Relaxed surfaces of MnV2O6 (C2/m)

Miller indices refer to the conventional cell with roughly a = 9.3 Å, b = 3.5 Å, c = 6.8 Å, beta = 112.6°. A slab's termination, or an adsorbate's site, needn't be the most stable one. Unless it was free, the lattice is the bulk crystal's, which may come from another functional.

A (10-1) slab (6 Mn, 36 O and 12 V atoms), relaxed in r2SCAN+rVV10:
54
Lattice="3.4926 0 0 0 17.9533 0 0 0 23.1232" pbc="T T F"
O 1.746 1.713 7.357
O 1.746 10.689 7.357
O 0 3.724 7.51
O 0 12.701 7.51
O 1.746 8.04 8.034
O 1.746 17.017 8.034
V 1.746 3.744 8.072
V 1.746 12.721 8.072
O 1.746 5.492 8.326
O 1.746 14.469 8.326
Mn 0 6.688 8.454
Mn 0 15.664 8.454
V 1.746 0.656 8.616
V 1.746 9.633 8.616
O 0 0.818 9.202
O 0 9.794 9.202
O 1.746 3.105 9.597
O 1.746 12.082 9.597
O 0 7.204 10.425
O 0 16.181 10.425
O 1.746 0.36 10.714
O 1.746 9.337 10.714
V 0 0.514 11.265
O 0 4.71 11.344
V 0 9.491 11.265
O 0 13.686 11.344
Mn 1.746 3.413 11.562
Mn 1.746 12.39 11.562
O 0 2.117 11.779
O 0 11.094 11.779
V 0 6.312 11.858
V 0 15.289 11.858
O 1.746 6.467 12.41
O 1.746 15.443 12.41
O 0 8.599 12.699
O 0 17.576 12.699
O 1.746 3.721 13.526
O 1.746 12.698 13.526
O 0 6.009 13.921
O 0 14.986 13.921
V 1.746 6.17 14.507
V 1.746 15.147 14.507
Mn 0 0.139 14.669
Mn 0 9.116 14.669
O 1.746 1.334 14.797
O 1.746 10.311 14.797
V 1.746 3.082 15.052
O 1.746 7.763 15.089
V 1.746 12.059 15.052
O 1.746 16.74 15.089
O 0 3.102 15.613
O 0 12.079 15.613
O 1.746 5.114 15.766
O 1.746 14.091 15.766

A (10-1) slab with H2O added as an adsorbate (2 H, 12 Mn, 73 O and 24 V atoms), relaxed in r2SCAN+rVV10 with the first 68 atoms held:
111
Lattice="6.9851 0 0 0 17.9533 0 0 0 23.1232" pbc="T T F"
O 1.746 1.713 6.107
O 5.239 1.713 6.107
O 1.746 10.689 6.107
O 5.239 10.689 6.107
O 0 3.724 6.26
O 3.493 3.724 6.26
O 0 12.701 6.26
O 3.493 12.701 6.26
V 1.746 3.744 6.822
V 5.239 3.744 6.822
O 1.746 8.04 6.784
O 5.239 8.04 6.784
V 1.746 12.721 6.822
V 5.239 12.721 6.822
O 1.746 17.017 6.784
O 5.239 17.017 6.784
O 1.746 5.492 7.076
O 5.239 5.492 7.076
O 1.746 14.469 7.076
O 5.239 14.469 7.076
Mn 0 6.688 7.204
Mn 3.493 6.688 7.204
Mn 0 15.664 7.204
Mn 3.493 15.664 7.204
V 1.746 0.656 7.366
V 5.239 0.656 7.366
V 1.746 9.633 7.366
V 5.239 9.633 7.366
O 0 0.818 7.952
O 3.493 0.818 7.952
O 0 9.794 7.952
O 3.493 9.794 7.952
O 1.746 3.105 8.347
O 5.239 3.105 8.347
O 1.746 12.082 8.347
O 5.239 12.082 8.347
O 0 7.204 9.175
O 3.493 7.204 9.175
O 0 16.181 9.175
O 3.493 16.181 9.175
O 1.746 0.36 9.464
O 5.239 0.36 9.464
O 1.746 9.337 9.464
O 5.239 9.337 9.464
V 0 0.514 10.015
V 3.493 0.514 10.015
V 0 9.491 10.015
V 3.493 9.491 10.015
O 0 4.71 10.094
O 3.493 4.71 10.094
O 0 13.686 10.094
O 3.493 13.686 10.094
Mn 1.746 3.413 10.312
Mn 5.239 3.413 10.312
Mn 1.746 12.39 10.312
Mn 5.239 12.39 10.312
O 0 2.117 10.529
O 3.493 2.117 10.529
O 0 11.094 10.529
O 3.493 11.094 10.529
V 0 6.312 10.608
V 3.493 6.312 10.608
V 0 15.289 10.608
V 3.493 15.289 10.608
O 1.746 6.467 11.16
O 5.239 6.467 11.16
O 1.746 15.443 11.16
O 5.239 15.443 11.16
O 0 8.596 11.447
O 3.493 8.599 11.448
O 0.001 17.555 11.434
O 3.492 17.591 11.462
O 1.762 3.751 12.273
O 5.218 3.754 12.276
O 1.763 12.693 12.278
O 5.225 12.7 12.279
O 3.491 6.02 12.666
O 6.984 6 12.681
O 0.004 14.931 12.657
O 3.492 15.016 12.683
V 1.747 6.165 13.259
V 5.235 6.165 13.259
V 1.736 15.136 13.258
V 5.253 15.128 13.251
Mn 6.979 0.11 13.395
Mn 0.001 9.109 13.418
Mn 3.495 9.108 13.418
Mn 3.515 0.104 13.45
O 1.657 1.357 13.485
O 5.309 1.359 13.476
O 1.75 10.304 13.546
O 5.24 10.307 13.544
V 1.726 3.078 13.782
V 5.25 3.079 13.786
O 1.742 7.759 13.841
O 5.239 7.76 13.84
V 1.751 12.051 13.802
V 5.237 12.054 13.803
O 1.667 16.724 13.85
O 5.328 16.721 13.818
O 3.481 3.014 14.417
O 6.977 3.147 14.369
O 0.002 12.072 14.358
O 3.494 12.069 14.374
O 1.772 5.112 14.52
O 5.202 5.113 14.522
O 1.748 14.08 14.519
O 5.242 14.08 14.52
H 3.444 1.5 15.532
O 3.524 0.524 15.577
H 2.743 0.195 16.037

A (10-1) slab with H2O added as an adsorbate (2 H, 12 Mn, 73 O and 24 V atoms), relaxed in r2SCAN+rVV10 with the first 68 atoms held:
111
Lattice="6.9851 0 0 0 17.9533 0 0 0 23.1232" pbc="T T F"
O 1.746 1.713 6.107
O 5.239 1.713 6.107
O 1.746 10.689 6.107
O 5.239 10.689 6.107
O 0 3.724 6.26
O 3.493 3.724 6.26
O 0 12.701 6.26
O 3.493 12.701 6.26
V 1.746 3.744 6.822
V 5.239 3.744 6.822
O 1.746 8.04 6.784
O 5.239 8.04 6.784
V 1.746 12.721 6.822
V 5.239 12.721 6.822
O 1.746 17.017 6.784
O 5.239 17.017 6.784
O 1.746 5.492 7.076
O 5.239 5.492 7.076
O 1.746 14.469 7.076
O 5.239 14.469 7.076
Mn 0 6.688 7.204
Mn 3.493 6.688 7.204
Mn 0 15.664 7.204
Mn 3.493 15.664 7.204
V 1.746 0.656 7.366
V 5.239 0.656 7.366
V 1.746 9.633 7.366
V 5.239 9.633 7.366
O 0 0.818 7.952
O 3.493 0.818 7.952
O 0 9.794 7.952
O 3.493 9.794 7.952
O 1.746 3.105 8.347
O 5.239 3.105 8.347
O 1.746 12.082 8.347
O 5.239 12.082 8.347
O 0 7.204 9.175
O 3.493 7.204 9.175
O 0 16.181 9.175
O 3.493 16.181 9.175
O 1.746 0.36 9.464
O 5.239 0.36 9.464
O 1.746 9.337 9.464
O 5.239 9.337 9.464
V 0 0.514 10.015
V 3.493 0.514 10.015
V 0 9.491 10.015
V 3.493 9.491 10.015
O 0 4.71 10.094
O 3.493 4.71 10.094
O 0 13.686 10.094
O 3.493 13.686 10.094
Mn 1.746 3.413 10.312
Mn 5.239 3.413 10.312
Mn 1.746 12.39 10.312
Mn 5.239 12.39 10.312
O 0 2.117 10.529
O 3.493 2.117 10.529
O 0 11.094 10.529
O 3.493 11.094 10.529
V 0 6.312 10.608
V 3.493 6.312 10.608
V 0 15.289 10.608
V 3.493 15.289 10.608
O 1.746 6.467 11.16
O 5.239 6.467 11.16
O 1.746 15.443 11.16
O 5.239 15.443 11.16
O 0 8.596 11.446
O 3.493 8.596 11.446
O 0.006 17.563 11.441
O 3.486 17.563 11.441
O 5.235 3.78 12.234
O 1.744 3.688 12.34
O 1.746 12.705 12.279
O 5.239 12.702 12.279
O 0.004 6.009 12.676
O 3.488 6.01 12.675
O 3.494 14.976 12.675
O 6.984 14.976 12.675
V 1.746 6.171 13.261
V 5.238 6.166 13.258
V 1.746 15.129 13.257
V 5.239 15.132 13.26
Mn 3.493 0.106 13.406
Mn 6.978 0.106 13.406
O 5.235 1.305 13.42
Mn 3.494 9.108 13.413
Mn 6.983 9.108 13.413
O 1.746 10.31 13.538
O 5.239 10.309 13.538
O 1.742 1.308 13.572
V 5.235 3.042 13.721
O 1.746 7.773 13.83
O 5.239 7.767 13.835
V 1.746 12.053 13.801
V 5.239 12.052 13.801
O 1.747 16.725 13.835
O 5.24 16.726 13.848
V 1.744 3.028 13.871
O 3.552 3.086 14.33
O 6.917 3.087 14.329
O 0 12.071 14.366
O 3.493 12.071 14.366
O 1.745 5.149 14.544
O 5.236 5.13 14.524
O 1.746 14.081 14.523
O 5.239 14.081 14.523
O 1.738 2.931 16.129
H 0.962 3.472 16.325
H 2.507 3.479 16.335

A (10-1) slab with H2O added as an adsorbate (2 H, 12 Mn, 73 O and 24 V atoms), relaxed in r2SCAN+rVV10 with the first 68 atoms held:
111
Lattice="6.9851 0 0 0 17.9533 0 0 0 23.1232" pbc="T T F"
O 1.746 1.713 6.107
O 5.239 1.713 6.107
O 1.746 10.689 6.107
O 5.239 10.689 6.107
O 0 3.724 6.26
O 3.493 3.724 6.26
O 0 12.701 6.26
O 3.493 12.701 6.26
V 1.746 3.744 6.822
V 5.239 3.744 6.822
O 1.746 8.04 6.784
O 5.239 8.04 6.784
V 1.746 12.721 6.822
V 5.239 12.721 6.822
O 1.746 17.017 6.784
O 5.239 17.017 6.784
O 1.746 5.492 7.076
O 5.239 5.492 7.076
O 1.746 14.469 7.076
O 5.239 14.469 7.076
Mn 0 6.688 7.204
Mn 3.493 6.688 7.204
Mn 0 15.664 7.204
Mn 3.493 15.664 7.204
V 1.746 0.656 7.366
V 5.239 0.656 7.366
V 1.746 9.633 7.366
V 5.239 9.633 7.366
O 0 0.818 7.952
O 3.493 0.818 7.952
O 0 9.794 7.952
O 3.493 9.794 7.952
O 1.746 3.105 8.347
O 5.239 3.105 8.347
O 1.746 12.082 8.347
O 5.239 12.082 8.347
O 0 7.204 9.175
O 3.493 7.204 9.175
O 0 16.181 9.175
O 3.493 16.181 9.175
O 1.746 0.36 9.464
O 5.239 0.36 9.464
O 1.746 9.337 9.464
O 5.239 9.337 9.464
V 0 0.514 10.015
V 3.493 0.514 10.015
V 0 9.491 10.015
V 3.493 9.491 10.015
O 0 4.71 10.094
O 3.493 4.71 10.094
O 0 13.686 10.094
O 3.493 13.686 10.094
Mn 1.746 3.413 10.312
Mn 5.239 3.413 10.312
Mn 1.746 12.39 10.312
Mn 5.239 12.39 10.312
O 0 2.117 10.529
O 3.493 2.117 10.529
O 0 11.094 10.529
O 3.493 11.094 10.529
V 0 6.312 10.608
V 3.493 6.312 10.608
V 0 15.289 10.608
V 3.493 15.289 10.608
O 1.746 6.467 11.16
O 5.239 6.467 11.16
O 1.746 15.443 11.16
O 5.239 15.443 11.16
O 0.003 8.597 11.447
O 3.495 8.596 11.447
O 3.495 17.553 11.434
O 0.003 17.615 11.475
O 1.752 3.753 12.267
O 5.204 3.751 12.268
O 1.674 12.686 12.275
O 5.248 12.684 12.274
O 3.495 14.844 12.631
O 0 6.008 12.66
O 3.493 6.004 12.682
O 0.002 15.076 12.704
V 1.744 6.159 13.254
V 5.243 6.158 13.255
V 1.782 15.114 13.251
V 5.211 15.109 13.252
Mn 3.506 0.111 13.404
Mn 0.023 0.373 13.384
Mn 0.028 9.103 13.421
Mn 3.52 9.106 13.419
O 5.162 1.348 13.499
O 1.859 1.35 13.496
O 1.782 10.296 13.549
O 5.275 10.293 13.551
V 1.751 3.099 13.787
V 5.197 3.098 13.789
O 1.738 7.749 13.839
O 5.239 7.747 13.842
V 1.697 12.045 13.801
V 5.206 12.042 13.8
O 1.98 16.668 13.869
O 5.005 16.659 13.879
O 0.016 3.02 14.31
O 3.516 12.063 14.347
O 3.503 3.149 14.386
O 0.022 12.044 14.39
O 1.72 5.099 14.515
O 5.285 5.097 14.515
O 5.268 14.049 14.516
O 1.76 14.052 14.515
O 6.977 17.685 15.443
H 0.763 17.099 15.5
H 6.197 17.107 15.464

A (10-1) slab (12 Mn, 72 O and 24 V atoms), relaxed in r2SCAN+rVV10 with the first 68 atoms held:
108
Lattice="6.9851 0 0 0 17.9533 0 0 0 23.1232" pbc="T T F"
O 1.746 1.713 6.107
O 5.239 1.713 6.107
O 1.746 10.689 6.107
O 5.239 10.689 6.107
O 0 3.724 6.26
O 3.493 3.724 6.26
O 0 12.701 6.26
O 3.493 12.701 6.26
V 1.746 3.744 6.822
V 5.239 3.744 6.822
O 1.746 8.04 6.784
O 5.239 8.04 6.784
V 1.746 12.721 6.822
V 5.239 12.721 6.822
O 1.746 17.017 6.784
O 5.239 17.017 6.784
O 1.746 5.492 7.076
O 5.239 5.492 7.076
O 1.746 14.469 7.076
O 5.239 14.469 7.076
Mn 0 6.688 7.204
Mn 3.493 6.688 7.204
Mn 0 15.664 7.204
Mn 3.493 15.664 7.204
V 1.746 0.656 7.366
V 5.239 0.656 7.366
V 1.746 9.633 7.366
V 5.239 9.633 7.366
O 0 0.818 7.952
O 3.493 0.818 7.952
O 0 9.794 7.952
O 3.493 9.794 7.952
O 1.746 3.105 8.347
O 5.239 3.105 8.347
O 1.746 12.082 8.347
O 5.239 12.082 8.347
O 0 7.204 9.175
O 3.493 7.204 9.175
O 0 16.181 9.175
O 3.493 16.181 9.175
O 1.746 0.36 9.464
O 5.239 0.36 9.464
O 1.746 9.337 9.464
O 5.239 9.337 9.464
V 0 0.514 10.015
V 3.493 0.514 10.015
V 0 9.491 10.015
V 3.493 9.491 10.015
O 0 4.71 10.094
O 3.493 4.71 10.094
O 0 13.686 10.094
O 3.493 13.686 10.094
Mn 1.746 3.413 10.312
Mn 5.239 3.413 10.312
Mn 1.746 12.39 10.312
Mn 5.239 12.39 10.312
O 0 2.117 10.529
O 3.493 2.117 10.529
O 0 11.094 10.529
O 3.493 11.094 10.529
V 0 6.312 10.608
V 3.493 6.312 10.608
V 0 15.289 10.608
V 3.493 15.289 10.608
O 1.746 6.467 11.16
O 5.239 6.467 11.16
O 1.746 15.443 11.16
O 5.239 15.443 11.16
O 0.003 8.599 11.449
O 3.495 8.599 11.449
O 0.002 17.576 11.449
O 3.495 17.576 11.449
O 1.715 3.72 12.275
O 5.208 3.72 12.275
O 1.718 12.698 12.274
O 5.211 12.698 12.274
O 0.001 6.01 12.67
O 3.494 6.009 12.67
O 0.002 14.985 12.67
O 3.495 14.986 12.67
V 1.749 6.171 13.255
V 5.241 6.17 13.254
V 1.75 15.146 13.255
V 5.243 15.146 13.255
Mn 0.022 0.144 13.419
Mn 3.515 0.144 13.419
Mn 0.028 9.119 13.419
Mn 3.52 9.119 13.42
O 1.776 1.336 13.555
O 5.267 1.337 13.556
O 1.782 10.314 13.554
O 5.275 10.314 13.553
V 1.706 3.086 13.803
V 5.198 3.087 13.804
O 1.744 7.761 13.84
O 5.236 7.761 13.84
V 1.71 12.063 13.802
V 5.203 12.062 13.802
O 1.743 16.737 13.839
O 5.24 16.737 13.839
O 0.019 3.103 14.368
O 3.511 3.104 14.368
O 0.024 12.081 14.368
O 3.516 12.081 14.367
O 1.762 5.11 14.512
O 5.256 5.109 14.512
O 1.766 14.086 14.513
O 5.258 14.086 14.513
